Relaxed structures from a DFT study of atomic Cl adsorbed on bare C54-TiSi2(001)

They can include metastable forms and reference structures, such as a clean host or a free molecule. Learned potentials proposed many of the starting structures, and made any amorphous part.

A slab (1 Cl, 64 Si and 32 Ti atoms), relaxed in r2SCAN+rVV10 with the first 48 atoms held:
97
Lattice="12.5473 0 0 -1.763 12.492 0 0 0 23" pbc="T T F"
Si 4.962 0.254 5
Ti 2.242 0.781 5
Si 12.07 1.307 5
Si 9.447 1.816 5
Ti 6.727 2.342 5
Si 4.008 2.869 5
Si 1.384 3.377 5
Ti 11.212 3.904 5
Si 8.493 4.43 5
Si 5.869 4.939 5
Ti 3.15 5.465 5
Si 0.43 5.992 5
Si 10.354 6.5 5
Ti 7.635 7.027 5
Si 4.915 7.553 5
Si 2.292 8.062 5
Ti -0.428 8.588 5
Si 9.4 9.115 5
Si 6.776 9.623 5
Ti 4.057 10.15 5
Si 1.337 10.676 5
Si -1.286 11.184 5
Ti 8.542 11.711 5
Si 5.822 12.238 5
Ti 0 0 7.127
Si 9.828 0.527 7.127
Si 7.204 1.035 7.127
Ti 4.485 1.562 7.127
Si 1.765 2.088 7.127
Si 11.689 2.596 7.127
Ti 8.97 3.123 7.127
Si 6.25 3.65 7.127
Si 3.627 4.158 7.127
Ti 0.907 4.684 7.127
Si 10.735 5.211 7.127
Si 8.112 5.719 7.127
Ti 5.392 6.246 7.127
Si 2.673 6.773 7.127
Si 0.049 7.281 7.127
Ti 9.877 7.808 7.127
Si 7.157 8.334 7.127
Si 4.534 8.842 7.127
Ti 1.815 9.369 7.127
Si -0.905 9.896 7.127
Si 9.019 10.404 7.127
Ti 6.299 10.931 7.127
Si 3.58 11.457 7.127
Si 0.956 11.965 7.127
Si 0.855 1.098 9.171
Ti 2.762 3.102 9.229
Si 0.172 3.51 9.205
Si 9.847 4.235 9.197
Si 6.303 7.267 9.233
Ti 8.093 9.36 9.249
Si 5.36 9.903 9.25
Si 9.776 11.434 9.246
Si 3.496 0.55 9.312
Si 8.026 2.064 9.336
Si 5.445 2.742 9.274
Ti 7.272 4.661 9.3
Si 1.824 5.684 9.281
Si 8.958 6.833 9.304
Ti 3.601 7.804 9.283
Si 0.879 8.366 9.282
Si 10.813 8.849 9.253
Si 2.688 10.455 9.268
Si 7.236 11.929 9.268
Ti 6.228 0.064 9.421
Ti 10.74 1.608 9.42
Si 4.54 5.09 9.365
Ti -0.865 6.205 9.374
Ti -0.041 11.018 9.396
Si 11.432 3.899 11.047
Si 12.182 0.172 11.219
Ti 1.998 1.482 11.292
Si 4.494 1.737 11.309
Si 2.328 4.521 11.324
Si 6.647 6.062 11.291
Si 3.109 9.246 11.338
Ti 8.595 0.547 11.424
Si 9.296 2.929 11.351
Ti 9.409 5.532 11.412
Si 4.144 6.319 11.352
Ti 1.502 7.053 11.39
Si 11.08 7.703 11.397
Ti 5.715 8.48 11.356
Si 0.465 9.49 11.441
Ti 10.202 10.102 11.403
Si 5.054 10.96 11.402
Si 8.375 8.074 11.472
Ti 2.229 11.689 11.463
Ti 6.771 2.898 11.58
Si 7.553 10.381 11.57
Si -0.265 11.593 12.229
Si 6.191 0.483 12.347
Si -0.508 5.776 12.297
Cl 6.461 4.004 13.583

A slab (1 Cl, 64 Si and 32 Ti atoms), relaxed in r2SCAN+rVV10 with the first 48 atoms held:
97
Lattice="12.5473 0 0 -1.763 12.492 0 0 0 23" pbc="T T F"
Si 4.962 0.254 5
Ti 2.242 0.781 5
Si 12.07 1.307 5
Si 9.447 1.816 5
Ti 6.727 2.342 5
Si 4.008 2.869 5
Si 1.384 3.377 5
Ti 11.212 3.904 5
Si 8.493 4.43 5
Si 5.869 4.939 5
Ti 3.15 5.465 5
Si 0.43 5.992 5
Si 10.354 6.5 5
Ti 7.635 7.027 5
Si 4.915 7.553 5
Si 2.292 8.062 5
Ti -0.428 8.588 5
Si 9.4 9.115 5
Si 6.776 9.623 5
Ti 4.057 10.15 5
Si 1.337 10.676 5
Si -1.286 11.184 5
Ti 8.542 11.711 5
Si 5.822 12.238 5
Ti 0 0 7.127
Si 9.828 0.527 7.127
Si 7.204 1.035 7.127
Ti 4.485 1.562 7.127
Si 1.765 2.088 7.127
Si 11.689 2.596 7.127
Ti 8.97 3.123 7.127
Si 6.25 3.65 7.127
Si 3.627 4.158 7.127
Ti 0.907 4.684 7.127
Si 10.735 5.211 7.127
Si 8.112 5.719 7.127
Ti 5.392 6.246 7.127
Si 2.673 6.773 7.127
Si 0.049 7.281 7.127
Ti 9.877 7.808 7.127
Si 7.157 8.334 7.127
Si 4.534 8.842 7.127
Ti 1.815 9.369 7.127
Si -0.905 9.896 7.127
Si 9.019 10.404 7.127
Ti 6.299 10.931 7.127
Si 3.58 11.457 7.127
Si 0.956 11.965 7.127
Ti 11.657 6.256 9.244
Ti 8.085 9.37 9.246
Ti 4.526 12.482 9.246
Si 3.546 0.528 9.262
Si 0.909 1.076 9.293
Si 8.069 2.055 9.259
Si 5.428 2.534 9.284
Ti 2.708 3.12 9.312
Si -0.03 3.686 9.329
Si 9.88 4.194 9.255
Si 4.474 5.199 9.264
Si 1.836 5.715 9.26
Si 8.931 6.824 9.293
Si 6.303 7.319 9.259
Ti 3.608 7.806 9.334
Si 0.888 8.32 9.26
Si 10.817 8.805 9.293
Si 5.356 9.936 9.289
Si 2.743 10.423 9.259
Ti 0.023 10.932 9.313
Si 9.885 11.42 9.254
Si 7.249 11.915 9.289
Ti 10.756 1.568 9.354
Ti 7.17 4.682 9.353
Si 11.268 0.032 11.36
Ti 8.583 0.731 11.389
Si 3.301 1.726 11.369
Si 10.216 3.084 11.364
Si 7.682 3.159 11.393
Ti 5.014 3.861 11.363
Si 2.136 4.536 11.359
Ti 9.363 5.516 11.396
Si 6.677 6.217 11.395
Si 4.144 6.311 11.403
Ti 1.394 7.019 11.398
Si 11.225 7.469 11.441
Ti 5.773 8.635 11.397
Si 3.063 9.267 11.373
Si 0.527 9.476 11.375
Ti 10.404 10.119 11.408
Ti 2.216 11.709 11.405
Si -0.482 12.387 11.383
Si 5.877 1.166 11.479
Si -0.487 5.082 11.463
Si 8.524 8.187 11.465
Si 7.657 10.557 11.462
Si 4.933 11.293 11.46
Ti 0.412 2.384 11.578
Cl 0.345 2.393 13.846

A slab (1 Cl, 64 Si and 32 Ti atoms), relaxed in r2SCAN+rVV10 with the first 48 atoms held:
97
Lattice="12.5473 0 0 -1.763 12.492 0 0 0 23" pbc="T T F"
Si 4.962 0.254 5
Ti 2.242 0.781 5
Si 12.07 1.307 5
Si 9.447 1.816 5
Ti 6.727 2.342 5
Si 4.008 2.869 5
Si 1.384 3.377 5
Ti 11.212 3.904 5
Si 8.493 4.43 5
Si 5.869 4.939 5
Ti 3.15 5.465 5
Si 0.43 5.992 5
Si 10.354 6.5 5
Ti 7.635 7.027 5
Si 4.915 7.553 5
Si 2.292 8.062 5
Ti -0.428 8.588 5
Si 9.4 9.115 5
Si 6.776 9.623 5
Ti 4.057 10.15 5
Si 1.337 10.676 5
Si -1.286 11.184 5
Ti 8.542 11.711 5
Si 5.822 12.238 5
Ti 0 0 7.127
Si 9.828 0.527 7.127
Si 7.204 1.035 7.127
Ti 4.485 1.562 7.127
Si 1.765 2.088 7.127
Si 11.689 2.596 7.127
Ti 8.97 3.123 7.127
Si 6.25 3.65 7.127
Si 3.627 4.158 7.127
Ti 0.907 4.684 7.127
Si 10.735 5.211 7.127
Si 8.112 5.719 7.127
Ti 5.392 6.246 7.127
Si 2.673 6.773 7.127
Si 0.049 7.281 7.127
Ti 9.877 7.808 7.127
Si 7.157 8.334 7.127
Si 4.534 8.842 7.127
Ti 1.815 9.369 7.127
Si -0.905 9.896 7.127
Si 9.019 10.404 7.127
Ti 6.299 10.931 7.127
Si 3.58 11.457 7.127
Si 0.956 11.965 7.127
Ti 11.649 6.256 9.247
Ti 8.091 9.368 9.246
Ti 4.519 12.482 9.243
Si 3.558 0.53 9.258
Si 0.917 1.046 9.264
Si 8.06 2.052 9.255
Si 5.422 2.561 9.328
Ti 2.684 3.126 9.315
Si -0.034 3.712 9.283
Si 9.869 4.191 9.26
Si 4.485 5.172 9.293
Si 1.844 5.719 9.261
Si 8.926 6.824 9.289
Si 6.291 7.318 9.253
Ti 3.606 7.807 9.312
Si 0.885 8.316 9.259
Si 10.821 8.802 9.29
Si 5.358 9.934 9.293
Si 2.741 10.418 9.26
Ti 0.021 10.932 9.334
Si 9.873 11.418 9.259
Si 7.246 11.914 9.293
Ti 10.77 1.564 9.354
Ti 7.183 4.678 9.354
Si 11.264 0.028 11.394
Ti 8.577 0.73 11.396
Si 3.252 1.705 11.357
Ti 0.379 2.385 11.36
Si 10.258 3.088 11.394
Si 7.723 3.161 11.364
Si 2.092 4.524 11.368
Ti 9.357 5.516 11.39
Si 6.671 6.214 11.36
Si 4.11 6.353 11.382
Ti 1.414 7.031 11.404
Ti 5.771 8.618 11.408
Si 3.102 9.262 11.375
Si 0.565 9.472 11.374
Ti 10.402 10.103 11.398
Si 4.953 11.269 11.441
Ti 2.236 11.718 11.397
Si -0.514 12.425 11.404
Si 5.877 1.165 11.463
Si -0.483 5.078 11.478
Si 11.246 7.445 11.461
Si 8.517 8.181 11.463
Si 7.649 10.551 11.464
Ti 4.975 3.862 11.576
Cl 5.05 3.858 13.844

A slab (1 Cl, 64 Si and 32 Ti atoms), relaxed in r2SCAN+rVV10 with the first 48 atoms held:
97
Lattice="12.5473 0 0 -1.763 12.492 0 0 0 23" pbc="T T F"
Si 4.962 0.254 5
Ti 2.242 0.781 5
Si 12.07 1.307 5
Si 9.447 1.816 5
Ti 6.727 2.342 5
Si 4.008 2.869 5
Si 1.384 3.377 5
Ti 11.212 3.904 5
Si 8.493 4.43 5
Si 5.869 4.939 5
Ti 3.15 5.465 5
Si 0.43 5.992 5
Si 10.354 6.5 5
Ti 7.635 7.027 5
Si 4.915 7.553 5
Si 2.292 8.062 5
Ti -0.428 8.588 5
Si 9.4 9.115 5
Si 6.776 9.623 5
Ti 4.057 10.15 5
Si 1.337 10.676 5
Si -1.286 11.184 5
Ti 8.542 11.711 5
Si 5.822 12.238 5
Ti 0 0 7.127
Si 9.828 0.527 7.127
Si 7.204 1.035 7.127
Ti 4.485 1.562 7.127
Si 1.765 2.088 7.127
Si 11.689 2.596 7.127
Ti 8.97 3.123 7.127
Si 6.25 3.65 7.127
Si 3.627 4.158 7.127
Ti 0.907 4.684 7.127
Si 10.735 5.211 7.127
Si 8.112 5.719 7.127
Ti 5.392 6.246 7.127
Si 2.673 6.773 7.127
Si 0.049 7.281 7.127
Ti 9.877 7.808 7.127
Si 7.157 8.334 7.127
Si 4.534 8.842 7.127
Ti 1.815 9.369 7.127
Si -0.905 9.896 7.127
Si 9.019 10.404 7.127
Ti 6.299 10.931 7.127
Si 3.58 11.457 7.127
Si 0.956 11.965 7.127
Si 0.96 0.931 9.162
Si 5.231 2.722 9.164
Si 0.162 3.524 9.164
Si 4.432 5.315 9.164
Si 3.505 0.487 9.268
Si 8.149 2.108 9.301
Ti 2.697 3.123 9.293
Si 9.79 4.138 9.301
Si 1.886 5.76 9.268
Si 9.01 6.715 9.288
Si 6.324 7.271 9.267
Ti 3.588 7.846 9.298
Si 0.863 8.339 9.317
Si 10.823 8.785 9.25
Ti 8.088 9.369 9.328
Si 5.353 9.953 9.25
Si 2.766 10.399 9.317
Ti 0.041 10.892 9.299
Si 9.853 11.466 9.267
Si 7.166 12.022 9.288
Ti 6.211 0.104 9.4
Ti 10.817 1.573 9.374
Ti 7.123 4.673 9.374
Ti -0.82 6.142 9.4
Si 6.509 2.55 11.072
Si 11.431 3.695 11.072
Si 3.972 1.751 11.316
Ti 1.013 2.007 11.294
Ti 4.386 4.237 11.295
Si 1.423 4.494 11.316
Ti 6.036 8.688 11.349
Ti 10.14 10.05 11.35
Si 11.436 0.123 11.386
Si 6.506 6.123 11.386
Ti 1.477 7.041 11.43
Si 11.107 7.691 11.404
Si 8.572 7.788 11.396
Si 7.604 10.95 11.396
Si 5.069 11.046 11.405
Ti 2.152 11.697 11.431
Ti 8.481 0.913 11.479
Ti 9.459 5.332 11.479
Si 3.24 9.166 11.514
Si 0.39 9.571 11.513
Si 4.153 6.98 11.78
Si -0.523 11.756 11.783
Si 6.016 0.513 12.315
Si -0.624 5.732 12.313
Cl 8.971 3.12 12.846

A slab (64 Si and 32 Ti atoms), relaxed in r2SCAN+rVV10 with the first 48 atoms held:
96
Lattice="12.5473 0 0 -1.763 12.492 0 0 0 23" pbc="T T F"
Si 4.962 0.254 5
Ti 2.242 0.781 5
Si 12.07 1.307 5
Si 9.447 1.816 5
Ti 6.727 2.342 5
Si 4.008 2.869 5
Si 1.384 3.377 5
Ti 11.212 3.904 5
Si 8.493 4.43 5
Si 5.869 4.939 5
Ti 3.15 5.465 5
Si 0.43 5.992 5
Si 10.354 6.5 5
Ti 7.635 7.027 5
Si 4.915 7.553 5
Si 2.292 8.062 5
Ti -0.428 8.588 5
Si 9.4 9.115 5
Si 6.776 9.623 5
Ti 4.057 10.15 5
Si 1.337 10.676 5
Si -1.286 11.184 5
Ti 8.542 11.711 5
Si 5.822 12.238 5
Ti 0 0 7.127
Si 9.828 0.527 7.127
Si 7.204 1.035 7.127
Ti 4.485 1.562 7.127
Si 1.765 2.088 7.127
Si 11.689 2.596 7.127
Ti 8.97 3.123 7.127
Si 6.25 3.65 7.127
Si 3.627 4.158 7.127
Ti 0.907 4.684 7.127
Si 10.735 5.211 7.127
Si 8.112 5.719 7.127
Ti 5.392 6.246 7.127
Si 2.673 6.773 7.127
Si 0.049 7.281 7.127
Ti 9.877 7.808 7.127
Si 7.157 8.334 7.127
Si 4.534 8.842 7.127
Ti 1.815 9.369 7.127
Si -0.905 9.896 7.127
Si 9.019 10.404 7.127
Ti 6.299 10.931 7.127
Si 3.58 11.457 7.127
Si 0.956 11.965 7.127
Si 0.86 1.099 9.164
Ti 2.749 3.115 9.22
Si 0.157 3.512 9.207
Si 9.854 4.217 9.205
Si 9.769 11.431 9.248
Si 3.502 0.579 9.322
Si 8.051 2.061 9.313
Si 5.415 2.735 9.25
Ti 7.276 4.648 9.265
Si 4.542 5.088 9.336
Si 1.831 5.678 9.294
Si 8.961 6.83 9.306
Si 6.311 7.225 9.27
Ti 3.601 7.804 9.304
Si 0.879 8.373 9.286
Si 10.813 8.848 9.257
Ti 8.084 9.355 9.251
Si 5.356 9.914 9.257
Si 2.679 10.471 9.268
Si 7.241 11.932 9.266
Ti 6.228 0.078 9.428
Ti 10.746 1.6 9.416
Ti -0.866 6.209 9.38
Ti -0.044 11.024 9.4
Si 11.45 3.914 11.077
Si 12.18 0.163 11.215
Ti 1.973 1.514 11.291
Si 2.244 4.488 11.35
Ti 5.694 8.471 11.346
Si 3.095 9.291 11.347
Ti 8.584 0.558 11.418
Si 4.463 1.834 11.362
Ti 6.8 2.894 11.406
Si 9.332 2.928 11.378
Ti 9.401 5.519 11.414
Si 6.628 5.975 11.361
Si 4.133 6.237 11.351
Ti 1.529 7.067 11.391
Si 11.055 7.703 11.406
Si 0.463 9.494 11.45
Ti 10.202 10.1 11.408
Si 5.043 10.97 11.418
Si 8.352 8.056 11.459
Ti 2.23 11.732 11.454
Si 7.55 10.367 11.582
Si -0.26 11.605 12.225
Si 6.187 0.534 12.318
Si -0.494 5.798 12.31

A slab (1 Cl, 64 Si and 32 Ti atoms), relaxed in r2SCAN+rVV10 with the first 48 atoms held:
97
Lattice="12.5473 0 0 -1.763 12.492 0 0 0 23" pbc="T T F"
Si 4.962 0.254 5
Ti 2.242 0.781 5
Si 12.07 1.307 5
Si 9.447 1.816 5
Ti 6.727 2.342 5
Si 4.008 2.869 5
Si 1.384 3.377 5
Ti 11.212 3.904 5
Si 8.493 4.43 5
Si 5.869 4.939 5
Ti 3.15 5.465 5
Si 0.43 5.992 5
Si 10.354 6.5 5
Ti 7.635 7.027 5
Si 4.915 7.553 5
Si 2.292 8.062 5
Ti -0.428 8.588 5
Si 9.4 9.115 5
Si 6.776 9.623 5
Ti 4.057 10.15 5
Si 1.337 10.676 5
Si -1.286 11.184 5
Ti 8.542 11.711 5
Si 5.822 12.238 5
Ti 0 0 7.127
Si 9.828 0.527 7.127
Si 7.204 1.035 7.127
Ti 4.485 1.562 7.127
Si 1.765 2.088 7.127
Si 11.689 2.596 7.127
Ti 8.97 3.123 7.127
Si 6.25 3.65 7.127
Si 3.627 4.158 7.127
Ti 0.907 4.684 7.127
Si 10.735 5.211 7.127
Si 8.112 5.719 7.127
Ti 5.392 6.246 7.127
Si 2.673 6.773 7.127
Si 0.049 7.281 7.127
Ti 9.877 7.808 7.127
Si 7.157 8.334 7.127
Si 4.534 8.842 7.127
Ti 1.815 9.369 7.127
Si -0.905 9.896 7.127
Si 9.019 10.404 7.127
Ti 6.299 10.931 7.127
Si 3.58 11.457 7.127
Si 0.956 11.965 7.127
Si 0.88 1.153 9.182
Ti 11.651 6.25 9.248
Si 6.293 7.287 9.213
Ti 8.082 9.333 9.243
Si 3.539 0.594 9.329
Ti 10.772 1.54 9.292
Si 8.081 2.101 9.334
Si 5.447 2.773 9.303
Ti 2.728 3.141 9.253
Si 9.896 4.175 9.256
Ti 7.218 4.68 9.252
Si 1.817 5.691 9.303
Si 8.906 6.778 9.297
Ti 3.599 7.82 9.251
Si 0.845 8.366 9.297
Si 10.823 8.814 9.331
Si 5.379 9.908 9.25
Si 2.729 10.451 9.272
Si 9.812 11.36 9.282
Si 7.287 11.914 9.257
Ti 6.271 0.08 9.424
Si 0.025 3.593 9.354
Si 4.513 5.141 9.375
Ti -0.011 11.014 9.405
Si 12.319 0.122 11.198
Si 6.379 6.01 11.211
Ti 2.089 1.481 11.31
Si 9.771 2.885 11.254
Si 3.228 9.224 11.347
Ti 8.753 0.603 11.39
Si 4.625 1.816 11.373
Si 1.761 4.375 11.385
Si 11.83 4.78 11.364
Si 3.908 6.415 11.398
Ti 1.26 6.989 11.438
Si 10.932 7.349 11.446
Si 8.395 7.994 11.427
Ti 5.785 8.506 11.356
Si 5.17 11.002 11.414
Ti 7.077 2.98 11.545
Ti 9.183 5.367 11.453
Si 0.76 9.579 11.451
Ti 10.336 10.034 11.531
Ti 2.349 11.724 11.45
Si 7.649 10.396 11.56
Si -0.133 11.624 12.244
Si 6.352 0.563 12.341
Si -0.423 8.398 13.093
Cl 7.817 4.442 13.391

A slab (1 Cl, 64 Si and 32 Ti atoms), relaxed in r2SCAN+rVV10 with the first 48 atoms held:
97
Lattice="12.5473 0 0 -1.763 12.492 0 0 0 23" pbc="T T F"
Si 4.962 0.254 5
Ti 2.242 0.781 5
Si 12.07 1.307 5
Si 9.447 1.816 5
Ti 6.727 2.342 5
Si 4.008 2.869 5
Si 1.384 3.377 5
Ti 11.212 3.904 5
Si 8.493 4.43 5
Si 5.869 4.939 5
Ti 3.15 5.465 5
Si 0.43 5.992 5
Si 10.354 6.5 5
Ti 7.635 7.027 5
Si 4.915 7.553 5
Si 2.292 8.062 5
Ti -0.428 8.588 5
Si 9.4 9.115 5
Si 6.776 9.623 5
Ti 4.057 10.15 5
Si 1.337 10.676 5
Si -1.286 11.184 5
Ti 8.542 11.711 5
Si 5.822 12.238 5
Ti 0 0 7.127
Si 9.828 0.527 7.127
Si 7.204 1.035 7.127
Ti 4.485 1.562 7.127
Si 1.765 2.088 7.127
Si 11.689 2.596 7.127
Ti 8.97 3.123 7.127
Si 6.25 3.65 7.127
Si 3.627 4.158 7.127
Ti 0.907 4.684 7.127
Si 10.735 5.211 7.127
Si 8.112 5.719 7.127
Ti 5.392 6.246 7.127
Si 2.673 6.773 7.127
Si 0.049 7.281 7.127
Ti 9.877 7.808 7.127
Si 7.157 8.334 7.127
Si 4.534 8.842 7.127
Ti 1.815 9.369 7.127
Si -0.905 9.896 7.127
Si 9.019 10.404 7.127
Ti 6.299 10.931 7.127
Si 3.58 11.457 7.127
Si 0.956 11.965 7.127
Si 0.87 1.104 9.184
Ti 2.744 3.114 9.244
Si 0.137 3.501 9.224
Ti 7.205 4.697 9.248
Si 6.29 7.283 9.234
Ti 8.087 9.355 9.243
Si 3.5 0.572 9.325
Ti 10.751 1.547 9.326
Si 5.436 2.758 9.26
Si 9.736 4.208 9.267
Si 1.818 5.688 9.281
Ti -0.867 6.227 9.329
Si 8.951 6.812 9.301
Ti 3.592 7.823 9.281
Si 0.874 8.359 9.274
Si 10.816 8.835 9.256
Si 5.358 9.926 9.256
Si 2.699 10.455 9.275
Si 9.791 11.441 9.253
Si 7.236 11.952 9.311
Ti 6.228 0.085 9.432
Si 8.095 2.116 9.378
Si 4.514 5.115 9.371
Ti -0.009 10.986 9.366
Si 11.231 3.699 11.035
Si 12.251 0.149 11.185
Ti 2.02 1.496 11.347
Si 4.51 1.84 11.332
Si 2.27 4.524 11.343
Si 6.545 6.048 11.263
Si 3.139 9.25 11.346
Ti 6.906 2.914 11.448
Ti 9.34 5.49 11.438
Si 4.082 6.367 11.364
Ti 1.447 7.041 11.382
Si 11.066 7.661 11.387
Si 8.443 8.039 11.414
Ti 5.79 8.532 11.35
Si 0.499 9.496 11.432
Ti 10.268 10.084 11.415
Si 5.112 11.006 11.424
Ti 8.615 0.687 11.462
Si 7.645 10.557 11.465
Ti 2.281 11.724 11.459
Si -0.556 5.659 12.124
Si 10.949 1.71 12.236
Si 6.202 0.544 12.344
Si -0.203 11.57 12.264
Cl 8.411 3.856 13.095

A slab (64 Si and 32 Ti atoms), relaxed in r2SCAN+rVV10 with the first 48 atoms held:
96
Lattice="12.5473 0 0 -1.763 12.492 0 0 0 23" pbc="T T F"
Si 4.962 0.254 5
Ti 2.242 0.781 5
Si 12.07 1.307 5
Si 9.447 1.816 5
Ti 6.727 2.342 5
Si 4.008 2.869 5
Si 1.384 3.377 5
Ti 11.212 3.904 5
Si 8.493 4.43 5
Si 5.869 4.939 5
Ti 3.15 5.465 5
Si 0.43 5.992 5
Si 10.354 6.5 5
Ti 7.635 7.027 5
Si 4.915 7.553 5
Si 2.292 8.062 5
Ti -0.428 8.588 5
Si 9.4 9.115 5
Si 6.776 9.623 5
Ti 4.057 10.15 5
Si 1.337 10.676 5
Si -1.286 11.184 5
Ti 8.542 11.711 5
Si 5.822 12.238 5
Ti 0 0 7.127
Si 9.828 0.527 7.127
Si 7.204 1.035 7.127
Ti 4.485 1.562 7.127
Si 1.765 2.088 7.127
Si 11.689 2.596 7.127
Ti 8.97 3.123 7.127
Si 6.25 3.65 7.127
Si 3.627 4.158 7.127
Ti 0.907 4.684 7.127
Si 10.735 5.211 7.127
Si 8.112 5.719 7.127
Ti 5.392 6.246 7.127
Si 2.673 6.773 7.127
Si 0.049 7.281 7.127
Ti 9.877 7.808 7.127
Si 7.157 8.334 7.127
Si 4.534 8.842 7.127
Ti 1.815 9.369 7.127
Si -0.905 9.896 7.127
Si 9.019 10.404 7.127
Ti 6.299 10.931 7.127
Si 3.58 11.457 7.127
Si 0.956 11.965 7.127
Si 0.853 1.153 9.171
Ti 2.712 3.154 9.247
Ti 11.646 6.267 9.24
Ti 8.07 9.345 9.24
Si 3.514 0.601 9.323
Ti 10.749 1.558 9.342
Si 8.075 2.071 9.305
Si 5.403 2.756 9.258
Si 9.951 4.149 9.255
Ti 7.255 4.649 9.256
Si 1.815 5.712 9.296
Si 8.923 6.805 9.254
Si 6.293 7.229 9.269
Ti 3.599 7.824 9.252
Si 0.842 8.377 9.297
Si 10.822 8.831 9.325
Si 5.371 9.906 9.253
Si 2.722 10.451 9.271
Si 9.8 11.368 9.28
Si 7.282 11.923 9.262
Ti 6.253 0.088 9.431
Si 0.016 3.605 9.371
Si 4.512 5.14 9.387
Ti -0.021 11.025 9.4
Si 12.262 0.125 11.206
Ti 2.016 1.51 11.296
Si 9.524 2.95 11.311
Ti 9.251 5.453 11.328
Si 6.463 5.941 11.327
Si 3.209 9.223 11.348
Ti 8.691 0.591 11.408
Si 4.526 1.816 11.364
Ti 6.883 2.896 11.387
Si 1.772 4.411 11.386
Si 11.842 4.851 11.386
Si 3.948 6.415 11.39
Ti 1.289 7.018 11.44
Si 10.974 7.383 11.436
Si 8.401 7.996 11.398
Ti 5.779 8.497 11.361
Si 0.736 9.6 11.449
Si 5.143 10.988 11.414
Ti 2.311 11.724 11.443
Ti 10.334 10.042 11.53
Si 7.653 10.376 11.58
Si -0.166 11.649 12.232
Si 6.282 0.55 12.319
Si -0.409 8.413 13.105

A slab (1 Cl, 64 Si and 32 Ti atoms), relaxed in rev-vdW-DF2 with the first 48 atoms held:
97
Lattice="12.6175 0 0 -1.7729 12.5619 0 0 0 23.1288" pbc="T T F"
Si 4.99 0.255 5.028
Ti 2.255 0.785 5.028
Si 12.138 1.314 5.028
Si 9.5 1.826 5.028
Ti 6.765 2.355 5.028
Si 4.03 2.885 5.028
Si 1.392 3.396 5.028
Ti 11.275 3.926 5.028
Si 8.541 4.455 5.028
Si 5.902 4.967 5.028
Ti 3.168 5.496 5.028
Si 0.432 6.026 5.028
Si 10.412 6.536 5.028
Ti 7.678 7.066 5.028
Si 4.942 7.595 5.028
Si 2.305 8.107 5.028
Ti -0.43 8.636 5.028
Si 9.453 9.166 5.028
Si 6.814 9.677 5.028
Ti 4.08 10.207 5.028
Si 1.344 10.736 5.028
Si -1.293 11.247 5.028
Ti 8.59 11.777 5.028
Si 5.855 12.306 5.028
Ti 0 0 7.167
Si 9.883 0.53 7.167
Si 7.244 1.041 7.167
Ti 4.51 1.571 7.167
Si 1.775 2.1 7.167
Si 11.755 2.611 7.167
Ti 9.02 3.141 7.167
Si 6.285 3.67 7.167
Si 3.647 4.181 7.167
Ti 0.912 4.71 7.167
Si 10.795 5.24 7.167
Si 8.157 5.751 7.167
Ti 5.422 6.281 7.167
Si 2.688 6.811 7.167
Si 0.049 7.322 7.167
Ti 9.932 7.852 7.167
Si 7.197 8.381 7.167
Si 4.559 8.892 7.167
Ti 1.825 9.421 7.167
Si -0.91 9.951 7.167
Si 9.069 10.462 7.167
Ti 6.334 10.992 7.167
Si 3.6 11.521 7.167
Si 0.961 12.032 7.167
Si 0.882 1.143 9.232
Ti 10.831 1.549 9.336
Ti 2.741 3.159 9.293
Si 9.938 4.192 9.308
Ti 7.255 4.707 9.301
Ti 11.721 6.279 9.299
Si 8.961 6.817 9.347
Si 6.317 7.324 9.267
Ti 3.62 7.867 9.303
Si 0.863 8.41 9.348
Ti 8.13 9.384 9.293
Si 5.419 9.97 9.296
Si 2.742 10.508 9.324
Si 9.886 11.429 9.337
Si 7.326 11.983 9.314
Si 3.569 0.61 9.389
Si 8.121 2.119 9.382
Si 5.472 2.783 9.364
Si 0.02 3.603 9.41
Si 4.531 5.166 9.426
Si 1.816 5.72 9.353
Si 10.884 8.859 9.382
Ti -0.007 11.072 9.444
Ti 6.305 0.083 9.468
Si 12.351 0.155 11.283
Si 9.861 2.899 11.331
Si 6.442 6.043 11.288
Ti 8.782 0.63 11.444
Ti 2.095 1.515 11.354
Si 11.935 4.813 11.438
Ti 5.831 8.568 11.404
Si 3.243 9.272 11.422
Si 4.638 1.873 11.482
Si 1.84 4.403 11.465
Ti 9.256 5.395 11.5
Si 3.941 6.466 11.463
Ti 1.275 7.024 11.491
Si 11.015 7.393 11.5
Si 8.458 8.034 11.493
Si 0.747 9.64 11.505
Si 5.186 11.073 11.47
Ti 2.362 11.803 11.496
Ti 7.125 3.004 11.595
Ti 10.406 10.101 11.576
Si 7.716 10.529 11.572
Si -0.134 11.713 12.295
Si 6.379 0.58 12.403
Si -0.422 8.451 13.17
Cl 7.887 4.479 13.437
